Relaxed structures from a DFT study of interstitial H in amorphous Ga-Zn oxide (Ga:Zn = 1:2)

They can include metastable forms and reference structures, such as a clean host or a free molecule. Learned potentials proposed many of the starting structures, and made any amorphous part.

A periodic cell (Ga24HO84Zn48, charge +1), relaxed in HSE06:
157
Lattice="12.5407 0 0 0 12.5407 0 0 0 12.5407" pbc="T T T"
O 11.839 0.571 0.05
Zn 11.224 7.235 0.029
Zn 2.144 11.033 0.082
O 6.96 11.498 0.114
O 6.838 3.048 0.347
Ga 7.329 7.623 0.301
O 0.381 10.27 0.418
O 8.909 1.223 0.521
Zn 0.971 3.939 0.543
Ga 5.601 10.405 0.626
Ga 10.115 4.714 0.9
O 9.588 6.479 0.855
O 4.494 1.475 0.992
O 1.986 5.56 0.984
O 10.022 10.86 1.025
Ga 11.699 11.517 1.012
Zn 2.635 1.06 1.175
Zn 7.034 4.742 1.243
Ga 3.209 6.915 1.342
Zn 8.426 11.893 1.284
O 11.837 4.516 1.524
Zn 12.086 1.656 1.696
O 12.189 7.372 1.694
Zn 0.722 8.916 1.752
O 1.379 2.439 1.86
Ga 8.898 2.071 2.143
O 8.883 3.945 2.122
O 7.366 7.883 2.132
O 2.563 8.399 2.137
O 2.455 11.887 2.139
O 4.736 6.694 2.355
O 5.306 10.027 2.379
Zn 5.385 2.119 2.557
Ga 0.111 5.861 2.592
O 12.233 12.295 2.628
O 4.087 3.634 2.742
Zn 9.232 7.367 2.679
O 10.534 1.706 2.895
Ga 5.715 8.274 2.894
O 7.286 1.756 2.966
O 6.588 4.81 3.119
Zn 4.105 11.347 3.109
Ga 2.297 3.392 3.182
O 8.028 11.473 3.214
Ga 4.835 5.165 3.443
O 1.427 4.943 3.545
O 10.026 8.899 3.498
O 0.599 9.763 3.538
Ga 1.251 11.508 3.525
O 5.102 0.374 3.799
Ga 6.972 0.223 3.939
Ga 8.213 4.57 3.893
Zn 2.426 8.941 3.999
Ga 11.178 0.449 4.145
O 9.249 6.002 4.062
Ga 9.073 10.257 4.218
O 12.213 6.667 4.321
Zn 11.751 8.585 4.252
O 2.881 10.795 4.535
O 5.258 8.408 4.657
O 2.505 2.477 4.776
O 10.379 11.435 4.899
O 4.029 5.489 5.013
O 0.452 12.45 4.992
Zn 4.145 1.29 5.23
Zn 1.364 5.998 5.183
O 8.184 3.549 5.406
Zn 10.659 6.04 5.358
O 7.328 0.764 5.634
O 2.177 7.782 5.554
O 10.682 1.369 5.688
Zn 4.183 7.256 5.736
O 8.147 9.651 5.66
O 5.106 2.87 5.789
Zn 1.337 1.364 5.89
Zn 3.429 3.9 5.93
Zn 6.261 9.421 5.975
Zn 12.094 11.033 6.016
Ga 6.841 2.518 6.132
O 11.372 4.418 6.144
Zn 9.995 3.053 6.159
O 12.164 9.158 6.197
Zn 3.395 11.114 6.373
Zn 9.696 12.516 6.491
O 3.054 0.517 6.674
O 1.787 4.865 6.789
O 5.378 10.995 6.848
O 9.97 6.867 7.009
Zn 8.525 8.197 6.987
Ga 1.306 8.64 6.961
Zn 6.767 12.311 7.2
Ga 0.155 4.018 7.326
O 0.616 2.275 7.386
O 6.667 8.12 7.433
O 2.161 10.134 7.511
O 3.965 7.126 7.621
Zn 11.154 8.27 7.666
O 11.454 11.862 7.689
O 8.54 12.138 7.867
O 6.746 1.959 7.954
O 9.457 3.315 8.041
Zn 2.761 5.868 8.178
Zn 9.985 5.221 8.251
O 0.408 7.681 8.265
Zn 12.226 0.975 8.434
H 11.321 11.255 8.422
Ga 2.939 0.878 8.496
Ga 5.462 7.468 8.607
O 9.533 9.19 8.555
Zn 5.197 10.639 8.761
O 11.888 4.648 8.924
Ga 8.239 2.43 8.989
O 3.565 2.522 8.989
Ga 8.841 10.85 9.101
O 1.361 0.23 9.24
Zn 2.062 10.898 9.296
O 3.875 11.954 9.277
Zn 5.466 2.596 9.412
Zn 0.282 6.219 9.53
O 5.811 6.088 9.707
O 5.025 8.949 9.696
O 7.021 10.939 9.708
O 2.153 5.375 9.849
O 9.217 6.081 9.775
O 11.489 1.583 10.083
Zn 9.572 7.873 10.11
O 7.281 3.509 10.207
Zn 7.539 5.452 10.325
Zn 2.616 3.538 10.39
O 8.512 1.292 10.459
Zn 11.526 3.458 10.505
O 9.801 11.327 10.565
Zn 6.691 9.328 10.743
O 1.981 9.702 10.785
O 5.529 1.21 10.897
Zn 7.094 12.497 10.986
Zn 0.679 1.122 11.113
Zn 0.311 8.925 11.129
Zn 10.294 0.543 11.224
O 10.97 8.676 11.25
Zn 3.782 8.933 11.247
Zn 4.031 12.498 11.174
O 0.892 3.184 11.337
O 0.234 6.89 11.329
Zn 4.95 5.745 11.405
O 4.287 3.889 11.453
O 8.295 8.549 11.524
Zn 1.962 6.167 11.63
Ga 8.299 2.646 11.789
O 2.269 0.365 11.934
O 9.9 3.691 11.895
Zn 9.697 9.956 11.932
O 3.632 7.12 12.049
Ga 5.204 2.511 12.225
O 4.086 10.775 12.19
O 6.812 5.933 12.312
O 5.845 8.728 12.433

A periodic cell (Ga24HO84Zn48, charge +1), relaxed in r2SCAN:
157
Lattice="12.5407 0 0 0 12.5407 0 0 0 12.5407" pbc="T T T"
Zn 11.179 7.251 0.018
O 7.09 11.472 0.05
O 11.841 0.661 0.103
Zn 2.26 11.041 0.118
Ga 7.256 7.711 0.202
O 0.423 10.371 0.399
O 6.757 3.035 0.465
Zn 0.974 3.925 0.532
O 8.917 1.247 0.604
Ga 5.664 10.459 0.574
O 9.597 6.46 0.865
O 4.514 1.423 0.966
Ga 10.16 4.703 0.964
O 1.874 5.628 1.015
Ga 11.705 11.574 1.032
O 10.02 10.924 1.054
Zn 7.036 4.787 1.247
Zn 2.688 1.091 1.285
Ga 3.204 6.907 1.336
Zn 8.405 11.94 1.374
O 11.881 4.489 1.59
O 12.172 7.396 1.672
Zn 0.693 8.941 1.68
Zn 12.084 1.721 1.79
O 1.401 2.456 1.882
O 7.376 7.958 2.04
O 2.571 8.459 2.028
O 2.426 11.88 2.12
Ga 8.912 2.07 2.248
O 8.889 3.939 2.162
O 5.289 10.03 2.311
O 4.721 6.687 2.358
Zn 5.491 2.139 2.451
Ga 0.219 5.891 2.537
O 4.125 3.601 2.733
Zn 9.219 7.346 2.658
O 12.222 12.328 2.668
Ga 5.727 8.277 2.842
O 10.55 1.74 3.019
O 7.3 1.71 3.069
O 6.612 4.847 3.13
Zn 4.091 11.333 3.07
Ga 2.334 3.407 3.213
O 7.967 11.434 3.258
Ga 4.849 5.141 3.448
O 10.023 8.868 3.505
O 0.577 9.747 3.469
O 1.52 4.992 3.551
Ga 1.195 11.498 3.554
O 5.071 0.331 3.819
Ga 8.215 4.55 3.942
Zn 2.399 8.915 3.901
Ga 6.921 0.175 4.053
O 9.233 6.009 4.085
Ga 9.05 10.214 4.223
Ga 11.158 0.441 4.252
O 12.257 6.683 4.302
Zn 11.764 8.595 4.259
O 2.831 10.775 4.486
O 5.322 8.356 4.615
O 2.483 2.475 4.8
O 10.284 11.436 4.944
O 4.08 5.426 5.042
O 0.372 12.403 5.07
Zn 4.111 1.286 5.206
Zn 1.349 5.983 5.216
Zn 10.708 5.988 5.308
O 8.183 3.461 5.415
O 2.244 7.788 5.469
Zn 4.203 7.222 5.667
O 8.169 9.61 5.704
O 7.297 0.616 5.793
O 10.58 1.308 5.828
Zn 1.269 1.373 5.873
O 5.093 2.789 5.881
Zn 3.452 3.879 6.021
Zn 6.298 9.278 5.989
O 11.442 4.356 6.061
Ga 6.844 2.423 6.204
Zn 10.003 3.064 6.22
O 12.288 9.217 6.187
Zn 11.847 11.094 6.232
Zn 9.2 0.082 6.308
Zn 3.38 11.181 6.254
O 2.967 0.506 6.648
O 1.801 4.838 6.792
O 5.275 10.762 6.842
Ga 1.433 8.684 6.887
O 10.06 6.837 6.983
Zn 8.661 8.227 7.044
Ga 0.165 3.983 7.329
O 0.559 2.211 7.424
O 4.02 7.122 7.561
O 6.803 8.116 7.552
Zn 11.362 8.151 7.596
O 2.394 10.057 7.628
Zn 6.766 11.565 7.759
O 8.592 11.895 7.931
O 11.436 11.643 8.018
O 6.819 2.209 8.051
O 9.505 3.42 8.092
Zn 2.606 6.066 8.137
O 0.657 7.483 8.079
Zn 10.004 5.296 8.278
Zn 12.042 0.893 8.391
Ga 2.776 0.873 8.468
O 9.89 9.148 8.52
Zn 4.336 10.172 8.471
Ga 5.518 7.36 8.587
Ga 9.918 10.996 8.832
O 3.414 2.53 8.918
O 11.902 4.668 8.91
Ga 8.261 2.643 9.12
Zn 5.304 2.389 9.179
O 3.718 11.927 9.195
O 1.232 0.26 9.308
Zn 1.871 10.969 9.412
Zn 0.261 6.227 9.548
O 5.882 6.021 9.717
O 4.933 8.825 9.658
O 6.47 11.197 9.74
O 2.164 5.451 9.848
O 9.343 6.165 9.853
O 11.416 1.644 10.06
Zn 9.663 7.975 10.109
Zn 2.592 3.611 10.352
O 7.484 3.67 10.444
Zn 7.648 5.577 10.421
O 8.58 1.39 10.506
Zn 11.439 3.526 10.502
Zn 6.645 9.432 10.513
O 9.625 11.431 10.621
Zn 4.91 12.073 10.716
O 5.534 1.34 10.785
O 2.013 9.694 10.827
Zn 7.698 12.235 10.814
Zn 0.554 1.238 11.071
Zn 0.297 9.022 11.239
Zn 10.303 0.672 11.343
O 0.861 3.244 11.308
O 0.194 6.974 11.301
Zn 3.828 8.888 11.308
H 2.884 0.568 11.41
Zn 4.947 5.687 11.371
O 8.217 8.635 11.392
O 10.948 8.808 11.359
O 4.171 3.91 11.537
Zn 1.916 6.207 11.631
Ga 8.275 2.683 11.897
O 2.127 0.447 11.996
O 9.973 3.659 11.983
Zn 9.573 10.012 11.991
O 3.633 7.067 12.051
O 4.154 10.894 12.116
Ga 5.166 2.5 12.166
O 6.795 5.98 12.325
O 5.785 8.796 12.305

A periodic cell (Ga24HO84Zn48, charge +1), relaxed in HSE06:
157
Lattice="12.5407 0 0 0 12.5407 0 0 0 12.5407" pbc="T T T"
Zn 11.191 7.254 0.032
O 11.846 0.639 0.105
Zn 2.255 11.046 0.105
O 7.082 11.473 0.057
Ga 7.244 7.722 0.201
O 0.425 10.359 0.408
O 6.772 3.039 0.453
Zn 0.98 3.925 0.55
O 8.918 1.247 0.605
Ga 5.659 10.463 0.577
O 9.617 6.452 0.884
O 4.514 1.448 0.964
Ga 10.163 4.699 0.978
O 1.904 5.612 0.995
O 10.02 10.923 1.041
Ga 11.706 11.558 1.035
Zn 7.043 4.786 1.238
Zn 2.694 1.09 1.288
Ga 3.207 6.901 1.332
Zn 8.406 11.932 1.375
O 11.883 4.495 1.597
O 12.206 7.391 1.669
Zn 0.72 8.939 1.694
Zn 12.091 1.691 1.794
O 1.402 2.453 1.894
O 7.36 7.962 2.035
O 2.585 8.442 2.046
O 2.424 11.885 2.128
Ga 8.916 2.071 2.243
O 8.896 3.935 2.174
O 5.281 10.031 2.309
O 4.723 6.683 2.352
Zn 5.489 2.139 2.455
Ga 0.199 5.889 2.554
O 4.117 3.601 2.744
Zn 9.198 7.348 2.668
O 12.216 12.311 2.668
Ga 5.714 8.279 2.84
O 10.55 1.72 3.009
O 7.305 1.707 3.058
O 6.606 4.838 3.118
Zn 4.091 11.341 3.079
Ga 2.328 3.413 3.215
O 7.966 11.442 3.267
Ga 4.849 5.142 3.437
O 1.517 5 3.543
O 10.018 8.874 3.501
O 0.586 9.746 3.476
Ga 1.193 11.497 3.554
O 5.074 0.34 3.824
Ga 8.2 4.548 3.942
Zn 2.405 8.922 3.914
Ga 6.923 0.188 4.051
O 9.209 6.008 4.091
Zn 11.762 8.599 4.249
Ga 9.047 10.215 4.223
Ga 11.15 0.436 4.252
O 12.238 6.679 4.303
O 2.83 10.784 4.489
O 5.309 8.352 4.609
O 2.48 2.483 4.799
O 10.281 11.434 4.941
O 4.087 5.425 5.03
O 0.368 12.412 5.059
Zn 4.112 1.3 5.212
Zn 1.337 5.986 5.211
Zn 10.688 5.981 5.308
O 8.171 3.468 5.414
O 2.237 7.786 5.477
Zn 4.199 7.211 5.668
O 8.166 9.594 5.689
O 7.292 0.635 5.786
O 10.56 1.305 5.812
Zn 1.271 1.375 5.874
O 5.093 2.794 5.894
Zn 3.451 3.886 6.006
Zn 6.298 9.267 5.98
O 11.432 4.356 6.066
Ga 6.842 2.433 6.211
Zn 9.996 3.06 6.22
O 12.289 9.226 6.185
Zn 11.842 11.104 6.231
Zn 9.184 0.079 6.297
Zn 3.379 11.182 6.26
O 2.968 0.508 6.649
O 1.787 4.841 6.789
O 5.277 10.749 6.843
Ga 1.423 8.683 6.886
O 10.06 6.841 6.979
Zn 8.653 8.22 7.04
Ga 0.155 3.984 7.327
O 0.54 2.214 7.412
O 6.797 8.098 7.538
O 4.025 7.106 7.562
Zn 11.355 8.16 7.584
O 2.393 10.048 7.623
Zn 6.759 11.553 7.779
O 8.589 11.876 7.916
O 11.431 11.649 8.017
O 6.82 2.225 8.054
O 9.499 3.421 8.09
Zn 2.602 6.058 8.13
O 0.647 7.497 8.084
Zn 10.004 5.296 8.279
Zn 12.051 0.895 8.406
Ga 2.787 0.867 8.47
O 9.888 9.152 8.519
Zn 4.333 10.153 8.462
Ga 5.52 7.349 8.58
Ga 9.914 10.997 8.824
O 3.418 2.516 8.928
O 11.907 4.669 8.912
Ga 8.263 2.646 9.122
Zn 5.309 2.401 9.195
O 3.723 11.918 9.183
O 1.245 0.264 9.31
Zn 1.876 10.97 9.399
Zn 0.273 6.227 9.546
O 5.885 6.019 9.71
O 4.939 8.815 9.651
O 6.473 11.199 9.749
O 2.17 5.452 9.846
O 9.333 6.177 9.838
O 11.423 1.643 10.072
Zn 9.65 7.984 10.111
Zn 2.602 3.614 10.355
O 7.499 3.668 10.447
Zn 7.649 5.575 10.42
O 8.584 1.395 10.505
Zn 11.461 3.521 10.509
Zn 6.636 9.435 10.52
O 9.622 11.431 10.61
Zn 4.906 12.07 10.709
O 5.535 1.335 10.789
O 2.007 9.711 10.83
Zn 7.698 12.242 10.826
Zn 0.558 1.239 11.082
Zn 0.297 9.016 11.245
Zn 10.306 0.666 11.342
O 0.872 3.244 11.321
O 0.205 6.98 11.298
Zn 3.827 8.895 11.3
H 2.886 0.587 11.418
Zn 4.953 5.695 11.367
O 8.209 8.639 11.398
O 10.945 8.796 11.362
O 4.197 3.907 11.521
Zn 1.925 6.214 11.628
Ga 8.292 2.686 11.895
O 2.135 0.449 12
O 9.978 3.663 11.996
Zn 9.58 10.012 11.977
O 3.638 7.078 12.052
O 4.156 10.896 12.117
Ga 5.183 2.502 12.163
O 6.8 5.992 12.326
O 5.783 8.807 12.305

A periodic cell (Ga24HO84Zn48, charge +1), relaxed in r2SCAN:
157
Lattice="12.5407 0 0 0 12.5407 0 0 0 12.5407" pbc="T T T"
Zn 11.195 7.212 0.037
O 6.984 11.549 0.028
O 11.822 0.599 0.086
Zn 2.147 11.071 0.108
Ga 7.274 7.72 0.205
O 6.818 3.061 0.447
O 0.374 10.309 0.423
O 8.898 1.236 0.602
Zn 0.921 3.957 0.584
Ga 5.612 10.475 0.56
O 2.139 5.444 0.847
O 9.598 6.451 0.893
O 4.487 1.467 1.046
Ga 10.128 4.687 0.962
Ga 11.657 11.529 1.031
O 9.973 10.871 1.07
Zn 2.614 1.067 1.194
Zn 7.062 4.811 1.25
Ga 3.227 6.876 1.289
Zn 8.368 11.917 1.311
O 11.838 4.487 1.626
Zn 12.071 1.667 1.737
O 12.239 7.32 1.666
Zn 0.715 8.901 1.704
O 1.364 2.439 1.879
O 7.382 7.946 2.047
O 2.575 8.386 2.045
Ga 8.891 2.052 2.242
O 8.88 3.926 2.171
O 2.435 11.89 2.153
O 4.769 6.698 2.291
O 5.301 10.048 2.315
Zn 5.419 2.113 2.606
O 4.105 3.623 2.748
Ga 0.044 5.861 2.688
Zn 9.191 7.343 2.688
O 12.223 12.283 2.655
Ga 5.727 8.297 2.826
O 10.546 1.714 2.97
O 7.291 1.736 3.106
O 6.611 4.843 3.126
Zn 4.1 11.342 3.087
Ga 2.303 3.402 3.175
O 7.978 11.46 3.257
Ga 4.85 5.181 3.4
O 1.483 5.002 3.509
O 0.599 9.717 3.49
O 9.993 8.856 3.558
Ga 1.223 11.474 3.556
O 5.094 0.344 3.845
Zn 2.444 8.905 3.905
Ga 8.202 4.526 3.953
Ga 6.953 0.19 4.087
O 9.239 5.976 4.09
Ga 11.198 0.432 4.197
Ga 9.048 10.246 4.244
Zn 11.748 8.611 4.281
O 12.208 6.675 4.377
O 2.872 10.751 4.51
O 5.319 8.37 4.601
O 2.472 2.469 4.773
O 10.315 11.456 4.93
O 4.041 5.499 4.969
O 0.408 12.388 5.049
Zn 4.104 1.254 5.24
Zn 1.388 5.981 5.205
O 8.165 3.467 5.45
Zn 10.653 5.996 5.379
O 2.232 7.773 5.473
Zn 4.219 7.26 5.694
O 7.325 0.636 5.843
O 10.694 1.37 5.753
O 5.086 2.811 5.81
O 8.163 9.714 5.761
Zn 1.273 1.355 5.868
Zn 3.462 3.914 5.854
Zn 6.282 9.3 5.986
O 11.446 4.36 6.078
Zn 9.999 3.071 6.197
O 12.234 9.173 6.187
Zn 11.912 11.077 6.207
Zn 9.36 0.144 6.303
Ga 6.812 2.447 6.261
Zn 3.425 11.079 6.322
O 2.99 0.477 6.652
O 1.835 4.795 6.785
O 5.347 10.842 6.827
Ga 1.396 8.675 6.874
O 10.016 6.823 7.036
Zn 8.639 8.264 7.071
Ga 0.173 3.964 7.326
O 0.646 2.209 7.457
O 6.773 8.053 7.464
Zn 6.955 11.707 7.528
O 4.013 7.096 7.568
Zn 11.338 8.134 7.617
O 2.266 10.097 7.56
O 8.732 12.098 7.949
O 11.47 11.642 7.96
O 6.72 2.282 8.106
O 9.529 3.353 8.094
Zn 2.56 6.1 8.128
O 0.654 7.423 8.059
H 3.048 3.098 8.233
Zn 9.999 5.247 8.306
Zn 12.093 0.863 8.408
Ga 2.776 0.771 8.457
O 9.869 9.161 8.513
Ga 5.504 7.4 8.585
Zn 4.882 10.538 8.729
Ga 9.953 11.027 8.826
O 3.39 2.527 8.939
O 11.908 4.628 8.916
Ga 8.284 2.529 9.076
O 1.244 0.189 9.284
Zn 1.915 10.864 9.331
O 3.74 11.966 9.29
O 6.651 11.124 9.528
Zn 5.546 2.883 9.603
Zn 0.244 6.194 9.56
O 5.884 5.987 9.653
O 5.003 8.859 9.664
O 2.179 5.382 9.824
O 9.344 6.133 9.87
O 11.47 1.599 10.082
Zn 9.657 7.959 10.093
O 7.431 3.61 10.377
Zn 7.642 5.548 10.395
O 8.519 1.322 10.506
Zn 11.49 3.463 10.511
Zn 2.566 3.627 10.572
Zn 6.739 9.506 10.555
O 9.846 11.364 10.608
O 1.977 9.663 10.808
Zn 7.101 12.495 10.804
O 5.503 1.27 10.865
Zn 0.64 1.115 11.112
Zn 4.035 12.529 11.144
O 4.432 3.813 11.229
Zn 0.279 8.998 11.221
Zn 10.288 0.583 11.269
Zn 4.975 5.77 11.339
O 0.216 6.921 11.311
Zn 3.829 8.946 11.254
O 0.86 3.193 11.375
O 8.258 8.615 11.409
O 10.955 8.727 11.365
Zn 1.966 6.231 11.584
O 2.265 0.416 11.933
Ga 8.313 2.648 11.883
Zn 9.611 10.011 11.947
O 9.956 3.662 11.96
O 3.677 7.111 11.997
O 4.059 10.828 12.172
Ga 5.227 2.468 12.277
O 6.808 5.983 12.303
O 5.829 8.822 12.306

A periodic cell (Ga24HO84Zn48, charge +1), relaxed in HSE06:
157
Lattice="12.5407 0 0 0 12.5407 0 0 0 12.5407" pbc="T T T"
O 6.973 11.55 0.039
O 11.825 0.586 0.086
Zn 11.203 7.211 0.051
Zn 2.139 11.077 0.092
Ga 7.259 7.736 0.201
O 6.823 3.072 0.44
O 0.373 10.302 0.431
O 8.888 1.242 0.617
Zn 0.938 3.959 0.598
Ga 5.602 10.478 0.563
O 2.166 5.439 0.834
O 9.616 6.436 0.913
O 4.487 1.494 1.041
Ga 10.134 4.678 0.98
Ga 11.656 11.521 1.031
O 9.971 10.879 1.053
Zn 2.621 1.065 1.194
Zn 7.072 4.816 1.246
Ga 3.233 6.877 1.287
Zn 8.365 11.916 1.314
O 11.846 4.489 1.63
Zn 12.08 1.645 1.741
O 12.269 7.313 1.663
Zn 0.733 8.9 1.714
O 1.37 2.438 1.887
O 7.368 7.953 2.04
O 2.583 8.374 2.056
O 8.886 3.923 2.188
O 2.432 11.897 2.161
Ga 8.895 2.054 2.252
O 4.768 6.699 2.294
O 5.29 10.048 2.313
Zn 5.421 2.11 2.604
Ga 0.044 5.858 2.69
Zn 9.172 7.343 2.695
O 12.216 12.271 2.652
O 4.104 3.622 2.764
Ga 5.719 8.302 2.829
O 10.549 1.702 2.965
O 7.295 1.736 3.11
O 6.608 4.844 3.119
Zn 4.098 11.35 3.095
Ga 2.304 3.403 3.18
O 7.976 11.467 3.269
Ga 4.851 5.183 3.393
O 1.485 5.003 3.504
O 9.995 8.862 3.541
O 0.605 9.718 3.493
Ga 1.22 11.474 3.552
O 5.097 0.352 3.852
Zn 2.445 8.91 3.913
Ga 8.186 4.528 3.959
Ga 6.953 0.2 4.092
O 9.212 5.979 4.1
Ga 11.192 0.426 4.196
Ga 9.048 10.241 4.236
Zn 11.747 8.609 4.27
O 12.197 6.666 4.371
O 2.868 10.755 4.51
O 5.314 8.371 4.601
O 2.475 2.476 4.775
O 10.314 11.448 4.921
O 4.055 5.494 4.964
O 0.404 12.396 5.036
Zn 1.381 5.98 5.2
Zn 4.109 1.266 5.251
Zn 10.643 5.981 5.371
O 8.154 3.471 5.452
O 2.231 7.768 5.477
O 10.668 1.36 5.74
Zn 4.221 7.248 5.694
O 8.168 9.684 5.736
O 7.316 0.644 5.847
O 5.086 2.808 5.845
Zn 3.468 3.919 5.849
Zn 1.277 1.356 5.863
Zn 6.289 9.297 5.985
O 11.438 4.353 6.081
Zn 9.995 3.062 6.201
O 12.239 9.174 6.179
Zn 11.91 11.079 6.198
Zn 9.345 0.125 6.289
Ga 6.814 2.453 6.274
Zn 3.423 11.077 6.324
O 2.988 0.476 6.653
O 1.825 4.794 6.784
O 5.348 10.837 6.831
Ga 1.392 8.672 6.868
O 10.022 6.819 7.027
Zn 8.636 8.25 7.062
Ga 0.166 3.962 7.323
O 0.633 2.209 7.442
O 6.772 8.045 7.461
O 4.021 7.08 7.569
Zn 11.337 8.134 7.598
O 2.264 10.088 7.554
Zn 6.943 11.723 7.551
O 8.736 12.061 7.932
O 11.474 11.64 7.951
O 6.732 2.288 8.117
O 9.523 3.354 8.095
Zn 2.553 6.101 8.117
O 0.654 7.431 8.059
H 3.006 3.084 8.23
Zn 10.002 5.248 8.306
Zn 12.098 0.86 8.415
Ga 2.775 0.766 8.455
O 9.875 9.152 8.508
Ga 5.506 7.396 8.58
Zn 4.882 10.537 8.73
Ga 9.963 11.014 8.812
O 3.363 2.524 8.93
O 11.916 4.628 8.916
Ga 8.29 2.538 9.089
O 1.249 0.191 9.284
Zn 1.912 10.864 9.319
O 3.736 11.966 9.285
O 6.637 11.141 9.538
Zn 5.559 2.891 9.611
Zn 0.259 6.192 9.558
O 5.891 5.994 9.652
O 5.006 8.855 9.658
O 2.187 5.393 9.824
O 9.337 6.14 9.857
O 11.476 1.602 10.085
Zn 9.645 7.964 10.099
O 7.442 3.61 10.387
Zn 7.644 5.548 10.4
O 8.522 1.327 10.515
Zn 11.509 3.462 10.517
Zn 2.57 3.635 10.559
Zn 6.729 9.516 10.555
O 9.864 11.357 10.59
O 1.968 9.677 10.807
Zn 7.092 12.506 10.82
O 5.497 1.278 10.87
Zn 0.643 1.12 11.118
Zn 4.03 12.528 11.139
O 4.439 3.815 11.221
Zn 0.276 8.991 11.23
Zn 3.824 8.953 11.244
Zn 10.297 0.573 11.253
Zn 4.98 5.779 11.333
O 0.224 6.927 11.306
O 0.871 3.2 11.383
O 8.246 8.624 11.41
O 10.949 8.713 11.373
Zn 1.971 6.241 11.584
O 2.267 0.419 11.935
Ga 8.325 2.648 11.894
Zn 9.619 10.012 11.933
O 9.959 3.662 11.977
O 3.68 7.12 11.999
O 4.058 10.831 12.171
Ga 5.234 2.479 12.274
O 6.81 5.999 12.307
O 5.824 8.836 12.302

A periodic cell (Ga24HO84Zn48, charge -1), relaxed in r2SCAN:
157
Lattice="12.5407 0 0 0 12.5407 0 0 0 12.5407" pbc="T T T"
O 6.965 11.56 0.041
O 11.813 0.69 0.107
Zn 11.228 7.244 0.051
Ga 7.229 7.748 0.222
O 0.333 10.401 0.417
O 6.798 3.068 0.467
Zn 1.013 3.935 0.529
O 8.893 1.268 0.619
Ga 5.576 10.497 0.563
O 4.513 1.44 0.937
O 9.636 6.446 0.934
Ga 10.196 4.698 1.002
O 1.902 5.632 0.986
Ga 11.662 11.614 1.045
O 9.975 10.951 1.105
Zn 2.641 1.039 1.159
Zn 7.08 4.819 1.255
Ga 3.206 6.936 1.3
Zn 8.348 11.954 1.315
O 11.917 4.475 1.616
Zn 0.692 8.98 1.635
O 12.232 7.383 1.686
Zn 12.097 1.757 1.758
O 1.425 2.46 1.856
O 2.566 8.472 2.004
O 7.379 7.958 2.063
O 8.906 3.956 2.199
O 2.44 11.949 2.206
Ga 8.905 2.083 2.26
O 4.717 6.704 2.338
O 5.295 10.05 2.322
Zn 5.445 2.068 2.49
Ga 0.249 5.882 2.568
O 4.152 3.597 2.723
Zn 9.22 7.341 2.698
O 12.231 12.356 2.674
Ga 5.723 8.298 2.841
O 10.558 1.76 2.983
O 7.296 1.73 3.093
O 6.643 4.911 3.133
Zn 4.08 11.336 3.089
Ga 2.357 3.374 3.198
O 7.97 11.446 3.243
Ga 4.864 5.153 3.416
O 0.576 9.752 3.47
O 1.557 4.971 3.561
O 10.002 8.865 3.571
Ga 1.218 11.503 3.561
O 5.102 0.337 3.816
Zn 2.409 8.92 3.877
Ga 8.228 4.58 3.97
Ga 6.954 0.18 4.068
Ga 11.193 0.459 4.21
O 9.253 6.03 4.171
Ga 9.056 10.258 4.244
O 12.269 6.662 4.312
Zn 11.775 8.581 4.265
O 2.863 10.744 4.522
O 5.343 8.351 4.615
O 2.509 2.409 4.765
O 10.313 11.474 4.927
O 4.147 5.396 5.035
O 0.392 12.38 5.075
Zn 4.106 1.197 5.242
Zn 1.352 5.953 5.256
O 8.169 3.472 5.429
Zn 10.737 6.086 5.417
O 2.278 7.752 5.401
O 10.657 1.408 5.74
Zn 4.23 7.2 5.665
O 7.337 0.61 5.814
O 8.161 9.745 5.763
Zn 1.289 1.344 5.869
O 5.096 2.719 5.89
Zn 3.489 3.837 5.977
Zn 6.288 9.286 6.001
O 11.448 4.4 6.107
Ga 6.853 2.411 6.219
Zn 10.002 3.114 6.222
O 12.247 9.145 6.202
Zn 11.928 11.037 6.203
Zn 3.391 11.054 6.344
Zn 9.432 0.119 6.383
O 2.964 0.438 6.659
O 1.857 4.702 6.742
Ga 1.415 8.584 6.842
O 5.335 10.833 6.831
O 10.169 6.96 7.096
Zn 8.672 8.292 7.082
Ga 0.198 3.944 7.327
O 0.582 2.165 7.435
O 4.07 7.033 7.545
O 6.799 8.041 7.455
Zn 6.929 11.714 7.486
O 2.275 10.01 7.556
O 0.854 7.113 7.804
Zn 11.39 8.341 7.85
O 11.281 11.716 7.86
O 8.645 12.187 7.999
O 6.796 2.218 8.075
O 9.474 3.447 8.086
Zn 2.607 6.019 8.084
Zn 10.059 5.321 8.317
Zn 12.024 0.857 8.403
Ga 2.675 0.836 8.462
Ga 5.515 7.42 8.581
O 9.651 9.252 8.572
Zn 4.854 10.582 8.748
O 11.927 4.605 8.917
Ga 9.842 11.082 8.867
O 3.375 2.462 8.951
Ga 8.264 2.63 9.131
H 12.298 9.104 9.09
O 1.16 0.124 9.248
Zn 5.247 2.276 9.153
Zn 1.897 10.827 9.296
O 3.684 11.99 9.276
Zn 0.303 6.204 9.453
O 4.984 8.885 9.649
O 6.619 11.15 9.55
O 5.916 6.093 9.729
O 2.208 5.416 9.84
O 9.355 6.197 9.866
O 11.45 1.623 10.079
Zn 9.617 8.024 10.14
Zn 2.598 3.588 10.373
Zn 7.66 5.606 10.42
O 8.509 1.361 10.526
Zn 11.521 3.492 10.541
O 7.542 3.693 10.46
Zn 6.71 9.521 10.559
O 9.813 11.42 10.653
O 5.507 1.284 10.829
Zn 0.173 8.929 10.788
O 1.969 9.657 10.83
Zn 7.138 12.507 10.815
Zn 4.018 0.015 11.134
Zn 0.624 1.139 11.092
O 0.163 6.905 11.218
Zn 10.274 0.644 11.305
O 0.884 3.207 11.329
Zn 4.951 5.723 11.344
Zn 3.814 8.924 11.252
O 10.904 8.745 11.442
O 4.22 3.922 11.505
O 8.216 8.673 11.461
Zn 1.911 6.236 11.59
O 2.23 0.409 11.901
Ga 8.326 2.701 11.906
O 10.018 3.658 12.016
O 3.634 7.088 12.016
Zn 9.617 10.053 12.001
Ga 5.21 2.554 12.19
O 4.043 10.856 12.159
O 6.803 6.008 12.339
O 5.769 8.829 12.321
Zn 2.076 11.029 12.46
